Relaxed point defects in C18B23N23 (Cm)

Each is one defect in a periodic cell, named by the atoms that it adds and removes. Nearby atoms may have rearranged, and its site needn't be the most stable one. Unless it was free, the lattice is the bulk crystal's, which may come from another functional.

B in place of one N atom (B70C54N68, charge +1, atomic moments summing to 0.6 μB), loosely relaxed in r2SCAN+rVV10:
192
Lattice="3.8551 0 7.9082 -8.8173 0 4.0219 1.9276 -19.9215 3.9541" pbc="T T T"
C -0.576 -2.445 1.27
C -0.506 0 1.314
C -0.841 -3.667 1.929
C -0.85 -1.226 1.942
B -0.824 -6.171 2.027
C -1.434 -1.227 3.244
C -1.399 -3.684 3.264
N -5.119 -1.253 3.33
N -1.368 -11.156 3.384
N -1.365 -8.647 3.382
N -1.379 -6.134 3.364
N -4.97 -3.752 3.407
B -5.635 0 3.803
C 1.913 -15.017 3.93
C -1.705 -2.461 3.913
C -1.721 0 3.903
B 1.928 -12.522 4.021
B -1.637 -12.411 4.049
B 1.945 -10.018 4.023
B -1.64 -9.906 4.045
B 1.957 -7.515 4.032
B -1.646 -7.401 4.047
B 1.972 -5.013 4.044
C -1.658 -4.904 3.959
B -5.373 -2.51 4.019
B 1.922 -2.514 4.026
C -8.683 0 4.025
B 1.811 0 3.96
B -5.207 -5.006 4.08
B -6.876 -0.001 4.981
C 1.35 -17.476 5.223
C 1.378 -15.043 5.233
C -2.266 -2.448 5.231
C -2.29 0 5.224
N 1.381 -12.504 5.345
N 1.389 -10.011 5.349
C -2.2 -4.882 5.258
N -5.966 -2.541 5.335
N 1.395 0 5.342
N -2.179 -17.418 5.379
N -2.173 -14.916 5.389
N -2.193 -12.413 5.375
N -5.771 -10.013 5.395
N -2.193 -9.913 5.371
N -5.756 -7.516 5.404
N 1.396 -7.511 5.356
N -2.195 -7.42 5.369
N -5.741 -5.022 5.414
N 1.425 -5.012 5.373
N 1.422 -2.509 5.372
C 1.077 -18.695 5.896
C 1.085 -16.254 5.882
C -2.508 -3.669 5.897
B -6.564 -1.36 5.898
C -2.565 -1.224 5.885
B -2.506 -18.667 6.013
B -2.464 -16.171 6.042
B 1.1 -13.751 5.979
B -2.457 -13.667 6.042
B 1.114 -11.253 6.01
B -2.465 -11.165 6.035
B 1.117 -8.759 6.013
B -2.465 -8.67 6.033
B 1.134 -6.257 6.025
B -2.478 -6.172 6.003
B 1.152 -3.757 6.035
B 1.142 -1.252 6.019
B -6.049 -11.255 6.055
B -6.038 -8.762 6.061
B -6.018 -6.265 6.074
B -6.078 -3.777 6.056
C 0.493 -18.695 7.198
C 0.527 -16.237 7.217
C -3.067 -3.686 7.231
C -3.118 -1.227 7.205
N -3.193 -18.668 7.283
C -6.644 -16.236 7.254
N 0.545 -13.788 7.316
N 0.561 -11.275 7.335
N 0.56 -8.765 7.338
N -3.038 -6.135 7.338
N -6.768 -1.275 7.326
N -3.046 -16.17 7.359
N -6.628 -13.789 7.358
N -3.006 -13.662 7.37
N -6.602 -11.277 7.381
N -3.016 -11.156 7.363
N -6.594 -8.769 7.387
N -3.017 -8.647 7.359
N -6.575 -6.268 7.399
N 0.576 -6.26 7.35
N -6.602 -3.769 7.394
N 0.593 -3.758 7.358
N 0.6 -1.251 7.353
C -6.913 -17.458 7.918
C 0.221 -17.46 7.866
C 0.267 -15.018 7.912
C -3.318 -4.904 7.929
C 3.844 -4.904 7.886
C -3.375 -2.461 7.878
C -3.399 0 7.865
B -3.447 -17.412 7.972
B 3.847 -17.407 7.979
B -3.283 -14.916 8.032
B 3.896 -14.909 7.996
B 0.279 -12.52 7.999
B -3.281 -12.41 8.029
B 3.882 -12.407 7.985
B 0.288 -10.016 7.998
B -3.289 -9.906 8.023
B 3.873 -9.903 7.978
B 0.293 -7.51 8.004
B -3.301 -7.401 8.021
B 3.859 -7.399 7.977
B 0.313 -5.004 8.018
B 0.321 -2.503 8.014
B 0.31 0 8.008
C -0.34 -17.474 9.184
C -0.276 -15.039 9.21
C -3.858 -4.881 9.231
C 3.309 -4.879 9.189
C -3.921 -2.45 9.201
C -3.933 0 9.203
N -4.04 -17.38 9.288
N 3.348 -17.412 9.326
N 3.349 -14.909 9.326
N -0.27 -12.502 9.321
N 3.321 -12.41 9.309
N -0.266 -10.008 9.324
N -3.843 -9.908 9.35
N 3.317 -9.911 9.303
N -0.263 -7.509 9.33
N -3.851 -7.417 9.345
N 3.312 -7.417 9.301
N -0.242 -5.005 9.345
N -0.25 -2.504 9.334
N -0.281 0 9.321
N -3.817 -14.9 9.366
N -3.831 -12.406 9.358
C -0.639 -18.698 9.839
C -0.583 -16.252 9.85
B -4.637 -18.561 9.851
C -4.161 -3.669 9.871
C -4.19 -1.227 9.869
B 3.068 -18.67 9.973
B 3.077 -16.164 9.987
B -4.153 -16.144 10.009
B -4.093 -13.657 10.026
B -0.554 -13.75 9.955
B 3.059 -13.664 9.978
B -0.539 -11.252 9.985
B -4.111 -11.159 10.015
B 3.043 -11.163 9.967
B -0.537 -8.757 9.989
B -4.119 -8.667 10.01
B 3.043 -8.669 9.965
B -0.526 -6.255 9.997
B -4.135 -6.17 9.977
B -0.534 -3.751 9.998
B -0.577 -1.255 9.968
C -1.191 -18.695 11.159
C -1.143 -16.236 11.184
C -4.713 -3.685 11.209
C -4.67 -1.239 11.213
N 2.526 -18.671 11.307
N -4.842 -18.647 11.279
N -4.678 -16.153 11.347
N 2.519 -16.164 11.311
N -1.115 -13.786 11.29
N 2.5 -13.661 11.303
N -1.092 -11.274 11.311
N -4.667 -11.152 11.341
N -1.087 -8.765 11.317
N -4.673 -8.644 11.336
N -1.075 -6.26 11.325
N -4.696 -6.132 11.314
N -4.651 -13.654 11.352
C -1.45 -17.46 11.831
C -1.395 -15.017 11.882
C -4.984 -2.464 11.872
B 2.247 -17.419 11.967
B 2.238 -14.917 11.97
B -1.378 -12.52 11.973
B -1.362 -10.016 11.977
B -1.351 -7.511 11.984
C -1.996 -17.472 13.154
C -1.935 -15.04 13.183
N -1.928 -12.504 13.296
C -2.264 -18.695 13.823
C -2.237 -16.252 13.823
B -2.212 -13.751 13.929
C -2.744 -18.682 15.167

B in place of one N atom (B70C54N68, charge -1, atomic moments summing to 0.6 μB), loosely relaxed in r2SCAN+rVV10:
192
Lattice="3.8551 0 7.9082 -8.8173 0 4.0219 1.9276 -19.9215 3.9541" pbc="T T T"
C -0.592 -2.442 1.272
C -0.59 0.002 1.273
C -0.833 -3.665 1.943
C -0.863 -1.22 1.936
B -0.888 -6.181 2.011
N -1.461 -8.659 3.337
N -1.402 -6.163 3.344
C -1.305 -3.674 3.292
C -1.407 -1.228 3.26
N -1.41 -11.162 3.36
N -4.866 -3.751 3.441
N -4.899 -1.243 3.433
B 1.506 -4.987 3.774
C 1.904 -17.464 3.904
C -1.637 -2.468 3.937
C -1.681 -0.006 3.921
B 1.917 -12.525 4.011
B -1.657 -12.415 4.033
B 1.896 -10.011 4.002
B -1.696 -9.909 4.015
B 1.747 -7.495 3.951
B -1.685 -7.398 4.017
B 1.836 -2.498 3.992
B -5.159 -4.998 4.095
C -1.296 -4.914 4.091
B -5.155 -2.496 4.097
B 0.315 -4.963 4.94
C 1.352 -17.479 5.228
C 1.378 -15.043 5.233
N 1.373 -12.505 5.337
N 1.361 -10.017 5.336
N 1.162 -7.531 5.271
C -2.067 -4.884 5.334
C -2.183 -2.451 5.276
N 1.281 -2.465 5.323
C -2.228 -0.003 5.256
N -2.182 -17.413 5.381
N -2.179 -14.914 5.377
N -2.206 -12.415 5.363
N -5.794 -10.006 5.387
N -2.225 -9.918 5.354
N -5.777 -7.508 5.39
N -2.198 -7.427 5.367
N -5.758 -5.002 5.4
N -5.727 -2.495 5.413
C 1.068 -18.705 5.892
C 1.093 -16.258 5.883
B 0.615 -6.307 5.855
C -2.436 -3.684 5.94
B 0.707 -3.669 5.891
C -2.487 -1.233 5.922
B -2.449 -18.666 6.047
B -2.455 -16.168 6.041
B 1.094 -13.758 5.973
B -2.464 -13.67 6.032
B -6.073 -11.252 6.043
B 1.102 -11.258 6.001
B -2.483 -11.166 6.021
B 1.039 -8.764 5.981
B -6.085 -8.75 6.044
B -2.485 -8.668 6.019
B -6.095 -6.249 6.033
B -2.439 -6.176 6.03
B 1.125 -1.229 6.023
B -6.055 -3.743 6.055
B -6.032 -1.248 6.07
C 0.518 -18.699 7.217
C 0.536 -16.239 7.22
C -3.048 -1.234 7.248
C -6.627 -16.238 7.264
N 0.535 -13.789 7.309
N 0.55 -11.278 7.329
N 0.527 -8.771 7.328
N -3.042 -8.652 7.347
N -6.803 -6.255 7.28
N 0.433 -6.274 7.297
N -3.055 -6.139 7.337
N -6.74 -3.746 7.312
C -3.035 -3.692 7.26
N 0.489 -3.727 7.324
N -3.008 -18.665 7.371
N -3.012 -16.165 7.365
N -6.632 -13.788 7.352
N -3.014 -13.663 7.36
N -6.629 -11.272 7.368
N -3.03 -11.16 7.352
N -6.685 -8.756 7.353
N -6.612 -1.248 7.386
N 0.596 -1.233 7.363
C 0.25 -17.465 7.882
C 0.267 -15.028 7.909
B 3.805 -9.91 7.943
B 3.762 -7.402 7.934
C -3.324 -4.901 7.943
C 3.806 -4.902 7.888
C -3.329 -2.469 7.916
C 3.808 -2.462 7.856
C -3.329 -0.012 7.902
C 3.82 -0.003 7.852
B -3.268 -19.917 8.04
B 3.882 -19.917 7.987
B -3.285 -17.418 8.029
B 3.886 -17.417 7.986
C -6.898 -15.027 7.954
B -3.279 -14.92 8.027
B 3.885 -14.92 7.981
B 0.268 -12.527 7.991
B -3.296 -12.415 8.016
B 3.85 -12.416 7.963
B 0.279 -10.017 7.994
B -3.313 -9.908 8.009
B 0.266 -7.508 7.997
B -3.339 -7.401 8.007
B 0.231 -4.995 7.967
B 0.324 -2.488 8.026
C -0.299 -17.481 9.206
C -0.276 -15.043 9.21
N 3.189 -7.43 9.243
C -3.888 -4.886 9.231
C 3.294 -4.887 9.191
C -3.896 -2.451 9.234
C -3.89 -0.003 9.232
N 3.349 -19.902 9.321
N 3.337 -17.409 9.314
N 3.332 -14.912 9.308
N -0.284 -12.503 9.314
N -3.856 -12.415 9.341
N 3.29 -12.416 9.288
N -0.263 -10.011 9.327
N -3.879 -9.917 9.331
N 3.238 -9.921 9.264
N -0.236 -7.511 9.346
N -3.912 -7.424 9.32
N -0.216 -5.001 9.341
N -3.831 -19.917 9.362
N -3.84 -17.415 9.354
N -3.832 -14.915 9.353
N -0.195 -2.491 9.367
C -0.577 -18.71 9.872
C -0.56 -16.258 9.86
B 2.994 -11.168 9.939
B 2.939 -8.673 9.916
C -4.173 -3.675 9.886
C -4.173 -1.224 9.892
B -4.11 -18.668 10.019
B 3.072 -18.66 9.981
B -4.109 -16.169 10.016
B 3.06 -16.166 9.974
B -0.563 -13.757 9.95
B -4.119 -13.671 10.008
B 3.038 -13.67 9.96
B -0.546 -11.254 9.982
B -4.145 -11.168 9.995
B -0.519 -8.756 9.997
B -4.179 -8.67 9.982
B -4.197 -6.171 9.963
B -0.485 -6.247 10.006
B -0.463 -3.746 10.019
B -0.485 -1.243 10.017
C -1.128 -18.701 11.197
C -1.117 -16.239 11.197
C -4.733 -3.686 11.217
C -4.729 -1.227 11.212
N -4.661 -18.664 11.346
N 2.514 -18.658 11.307
N -4.662 -16.164 11.342
N 2.502 -16.162 11.298
N -1.122 -13.788 11.285
N -4.674 -13.664 11.334
N 2.487 -13.662 11.288
N -1.103 -11.274 11.308
N -4.71 -11.162 11.316
N -1.077 -8.764 11.322
N -4.753 -8.654 11.297
N -1.035 -6.256 11.337
N -4.762 -6.14 11.291
C -1.4 -17.467 11.858
C -1.389 -15.028 11.886
B 2.25 -19.911 11.975
B 2.232 -17.414 11.964
B 2.229 -14.918 11.958
B -1.39 -12.525 11.966
B -1.37 -10.013 11.975
B -1.336 -7.504 11.986
C -1.953 -17.48 13.182
C -1.931 -15.041 13.186
N 1.693 -19.912 13.301
N -1.945 -12.501 13.287
C -2.236 -18.706 13.848
C -2.214 -16.258 13.836
B -2.22 -13.756 13.925
C -2.79 -18.698 15.17

N in place of one C atom (B138C107N139, charge +1), relaxed in r2SCAN+rVV10:
384
Lattice="-10.4714 0 7.9986 11.0184 0 7.863 0.2735 19.9215 7.9308" pbc="T T T"
C -0.6 0.009 1.278
C -0.873 1.232 1.943
C -1.423 1.229 3.257
N 2.192 1.249 3.347
C -1.395 3.693 3.255
N 2.192 3.753 3.346
C -1.703 0 3.924
C -1.687 2.459 3.92
B 1.923 2.497 4.011
C -1.667 4.897 3.958
B 1.932 5 4.014
C -2.255 -0.001 5.248
C 4.907 0.001 5.203
C -2.239 2.446 5.242
C 4.919 2.446 5.201
N 1.373 2.5 5.338
C -2.205 4.881 5.25
N 1.387 5.005 5.342
N -2.209 7.415 5.344
N 1.369 7.508 5.335
N 1.368 10.01 5.336
C -2.526 1.221 5.909
C 4.634 1.222 5.867
C -2.498 3.666 5.906
C 4.66 3.669 5.862
B 4.664 6.17 5.947
B -6.068 1.248 6.043
B 1.095 1.247 5.998
B 1.107 3.748 6.003
B -2.49 6.169 5.991
B 1.106 6.252 6
B -2.482 8.666 6.013
B 1.096 8.757 5.998
B 1.094 11.255 6.001
C -3.077 1.226 7.229
C 4.084 1.227 7.189
C -3.053 3.683 7.236
C 4.106 3.687 7.196
C 0.527 16.24 7.228
N 0.541 1.249 7.324
N 7.704 1.25 7.28
N 0.554 3.753 7.328
N 7.726 3.754 7.289
N -3.049 6.134 7.324
N 4.108 6.135 7.284
N 0.554 6.258 7.327
N -3.037 8.646 7.338
N 4.121 8.648 7.298
N 0.543 8.764 7.324
N -3.036 11.156 7.343
N 4.123 11.157 7.3
N 0.541 11.276 7.327
N 0.529 13.792 7.316
N -6.623 1.25 7.37
N -6.611 3.753 7.373
C -3.357 0 7.896
C 3.806 0.002 7.854
C -3.346 2.457 7.9
C 3.817 2.461 7.858
B 7.438 2.498 7.945
C -3.322 4.9 7.927
C 3.838 4.902 7.887
B 7.446 5 7.947
C 0.258 15.024 7.92
C 0.237 17.466 7.89
B -6.89 2.499 8.033
B 0.274 2.499 7.988
B -6.884 5 8.034
B 0.287 5 7.991
B -3.319 7.399 8.005
B 3.841 7.4 7.964
B 0.275 7.507 7.986
B -3.309 9.906 8.003
B 3.85 9.907 7.961
B 0.27 10.016 7.987
B -3.305 12.413 8.008
B 3.855 12.413 7.965
B 0.26 12.525 7.994
C 10.433 2.463 9.139
C -3.91 0 9.223
C 3.254 0.004 9.183
C -3.898 2.445 9.221
C 3.266 2.447 9.181
C -3.865 4.881 9.226
C 3.298 4.882 9.189
C -0.283 15.044 9.219
C -0.315 17.483 9.209
N -0.291 -0.002 9.311
N -0.28 2.501 9.314
N 6.883 2.501 9.27
N -0.266 5.004 9.318
N 6.907 5.004 9.279
N -3.871 7.419 9.327
N 3.292 7.42 9.288
N -0.281 7.506 9.312
N 6.883 7.507 9.269
N -3.864 9.913 9.329
N 3.296 9.912 9.289
N -0.285 10.007 9.313
N 6.877 10.007 9.268
N -3.861 12.412 9.333
N 3.299 12.411 9.292
N -0.29 12.502 9.316
N -3.846 14.914 9.343
N 3.317 14.912 9.301
N 3.303 17.416 9.296
N -7.448 2.501 9.359
N -7.449 5.005 9.358
N -7.453 7.508 9.354
C 2.981 1.224 9.848
C 3.008 3.67 9.842
C 10.175 3.68 9.795
C -4.183 1.22 9.887
B 6.601 1.247 9.93
C -4.157 3.669 9.882
B 6.619 3.748 9.937
B 10.185 6.149 9.874
B 3.015 6.17 9.926
B 6.619 6.252 9.934
B 6.606 8.756 9.93
B 6.602 11.253 9.931
C -0.574 16.257 9.871
C -0.6 18.706 9.873
B -7.724 1.247 10.02
B -0.56 1.249 9.974
B -7.719 3.748 10.021
B -0.547 3.749 9.978
B -4.151 6.169 9.967
B -7.722 6.253 10.018
B -0.548 6.25 9.975
B -4.14 8.668 9.991
B 3.023 8.668 9.952
B -7.725 8.757 10.018
B -0.557 8.754 9.973
B -4.137 11.165 9.993
B 3.024 11.164 9.953
B -0.56 11.252 9.977
B -4.128 13.668 10
B 3.034 13.667 9.958
B -0.568 13.753 9.956
B -4.128 16.168 10.004
B 3.036 16.167 9.961
B 3.023 18.667 9.955
C -4.734 1.226 11.208
C 2.431 1.231 11.172
C -4.713 3.686 11.214
C 2.454 3.688 11.177
N 9.631 6.118 11.199
N 9.637 8.64 11.227
N 9.636 11.153 11.232
N 6.036 13.788 11.244
C -1.129 16.236 11.202
C 6.033 16.236 11.155
C -1.151 18.698 11.193
N 6.049 1.249 11.256
N -1.114 1.251 11.301
N -1.102 3.753 11.304
N 6.065 3.752 11.261
N -4.711 6.135 11.301
N 2.457 6.133 11.264
N -8.28 6.259 11.343
N -1.102 6.257 11.303
N 6.064 6.257 11.26
N -4.696 8.648 11.316
N 2.469 8.644 11.28
N -8.279 8.765 11.345
N -1.112 8.761 11.3
N 6.053 8.763 11.256
N -4.692 11.157 11.32
N 2.471 11.153 11.281
N -8.277 11.276 11.348
N -1.114 11.272 11.302
N 6.049 11.273 11.257
N -4.682 13.662 11.327
N 2.482 13.658 11.286
N -1.126 13.787 11.29
N -4.682 16.165 11.33
N 2.482 16.162 11.287
N -4.697 18.667 11.324
N 2.468 18.666 11.281
C 2.154 0.006 11.834
C 2.163 2.464 11.841
C 5.765 15.021 11.848
C 5.743 17.463 11.815
C -5.012 0.001 11.873
C -5.002 2.459 11.877
B 5.784 2.498 11.92
C -4.982 4.901 11.906
C 2.188 4.902 11.866
B 5.798 4.999 11.924
B 2.189 7.396 11.944
B 9.359 7.394 11.887
B 5.784 7.507 11.918
B 2.198 9.903 11.942
B 9.363 9.904 11.892
B 5.778 10.015 11.918
B 2.203 12.41 11.945
B 9.366 12.413 11.895
B 5.767 12.523 11.924
C -1.398 15.02 11.894
B 2.203 17.416 11.946
C -1.419 17.462 11.862
B 2.192 19.917 11.941
B -1.39 -0.001 11.962
B -1.381 2.5 11.964
B -1.369 5 11.967
B -4.979 7.4 11.982
B -8.55 7.51 12.007
B -1.381 7.505 11.962
B -4.967 9.906 11.981
B -8.55 10.018 12.009
B -1.386 10.013 11.962
B -4.961 12.413 11.985
B -8.558 12.526 12.016
B -1.395 12.521 11.969
B -4.949 14.918 11.993
B 2.215 14.915 11.951
B -4.963 17.417 11.989
B -4.972 19.918 11.985
C 5.224 15.042 13.147
C 5.193 17.477 13.136
C 1.603 0.008 13.163
C 1.613 2.453 13.166
N 5.23 2.501 13.247
C -5.523 4.882 13.206
C 1.646 4.882 13.171
N 5.228 7.506 13.244
N 8.809 9.91 13.216
N 5.224 10.007 13.245
N 8.81 12.411 13.22
N 5.218 12.502 13.246
N 8.826 14.914 13.23
C -9.1 15.046 13.242
C -1.939 15.04 13.193
N 8.811 17.418 13.225
C -1.97 17.476 13.182
N -1.944 0 13.289
N -1.933 2.503 13.293
N -1.921 5.005 13.296
N 5.245 5.004 13.251
N -5.529 7.421 13.305
N 1.639 7.411 13.273
N -1.937 7.505 13.289
N -5.521 9.913 13.308
N 1.645 9.905 13.271
N -1.94 10.005 13.289
N -5.518 12.413 13.311
N 1.647 12.406 13.272
N -9.108 12.505 13.338
N -1.946 12.5 13.291
N -5.502 14.914 13.32
N 1.663 14.909 13.278
N -5.516 17.416 13.316
N 1.649 17.414 13.272
N -5.526 19.919 13.311
N 1.637 19.918 13.266
C 1.331 1.229 13.827
C 1.355 3.678 13.828
C -2.23 16.252 13.845
C 4.934 16.255 13.8
C -2.256 18.699 13.846
C 4.907 18.702 13.8
B 4.964 3.749 13.911
B 1.363 6.162 13.908
B 4.961 6.25 13.907
B 1.372 8.663 13.931
B 4.952 8.755 13.905
B 1.373 11.159 13.933
B 8.536 11.165 13.88
B 4.949 11.253 13.908
B 1.381 13.664 13.935
B 8.544 13.669 13.886
B -2.224 13.751 13.931
B 4.94 13.754 13.886
B 1.382 16.166 13.937
B 8.544 16.169 13.89
C -9.39 16.258 13.894
B 1.368 18.666 13.931
B 8.531 18.67 13.884
B -2.213 1.249 13.952
B -2.199 3.75 13.957
B -2.202 6.251 13.954
B -5.797 8.67 13.97
B -2.212 8.754 13.95
B -5.793 11.166 13.971
B -2.215 11.251 13.953
B -5.784 13.668 13.977
B -9.385 13.756 13.979
B -5.783 16.168 13.981
B -5.796 18.668 13.975
C 4.379 16.239 15.133
C 4.358 18.698 15.122
C 0.78 1.234 15.152
C 0.799 3.693 15.169
N 4.403 6.257 15.233
N 4.396 8.763 15.232
N 4.395 11.274 15.234
N 7.992 13.661 15.213
N 4.382 13.789 15.222
C -2.785 16.235 15.177
N 7.99 16.166 15.215
C -2.806 18.696 15.166
N 7.976 18.669 15.21
N 0.799 6.116 15.262
N -2.749 6.257 15.285
N 0.818 8.637 15.259
N -2.766 8.762 15.278
N 0.818 11.148 15.26
N -2.769 11.272 15.278
N -6.337 13.661 15.305
N 0.827 13.656 15.262
N -2.783 13.786 15.265
N -6.336 16.165 15.308
N 0.827 16.162 15.262
N -6.35 18.668 15.302
N 0.814 18.666 15.256
C 0.5 0.005 15.815
C 0.515 2.46 15.819
C 4.111 15.023 15.825
C -3.074 17.462 15.836
C 4.089 17.466 15.793
C 0.532 4.9 15.854
B 0.54 7.398 15.921
B -3.033 7.508 15.942
B 4.125 7.507 15.892
B 0.545 9.9 15.922
B -3.041 10.014 15.94
B 4.123 10.015 15.894
B 0.549 12.408 15.921
B -3.051 12.521 15.945
B 4.114 12.524 15.901
B 0.56 14.915 15.926
B 7.724 14.919 15.879
C -3.054 15.02 15.869
B 0.547 17.416 15.921
B 7.71 17.418 15.875
B 0.538 19.918 15.916
B 7.7 19.919 15.871
B -6.603 14.918 15.971
B -6.615 17.417 15.967
B -6.625 19.919 15.963
N -0.004 4.889 17.144
C 3.571 15.044 17.125
C 3.539 17.48 17.116
N -0.01 7.391 17.239
N -0.009 9.898 17.246
N 3.568 10.009 17.221
N -0.008 12.406 17.246
N 3.564 12.504 17.224
C -3.594 15.04 17.168
N -0.007 17.416 17.247
N 7.157 17.417 17.202
C -3.625 17.476 17.157
N 7.145 19.919 17.197
N -3.601 12.501 17.267
N 0.008 14.911 17.253
N -7.18 19.919 17.289
C -3.884 16.253 17.821
C 3.281 16.257 17.778
C -3.91 18.701 17.821
C 3.254 18.705 17.779
B -0.282 8.655 17.906
B -0.282 11.159 17.906
B 3.295 11.255 17.885
B -0.274 13.665 17.909
B -3.879 13.752 17.908
B 3.286 13.756 17.864
B -0.274 16.168 17.912
B -0.287 18.669 17.906
B 6.876 18.668 17.861
C 2.727 16.242 19.112
C -4.46 18.696 19.142
C 2.705 18.701 19.102
N -0.827 13.66 19.236
N 2.729 13.793 19.2
N -0.827 16.165 19.238
N -0.841 18.669 19.232
C 2.459 15.026 19.804
C 2.438 17.468 19.773
B -1.094 14.919 19.901
B -1.107 17.419 19.897
C 1.887 17.484 21.096
C 1.603 18.708 21.761
C 1.052 18.702 23.084
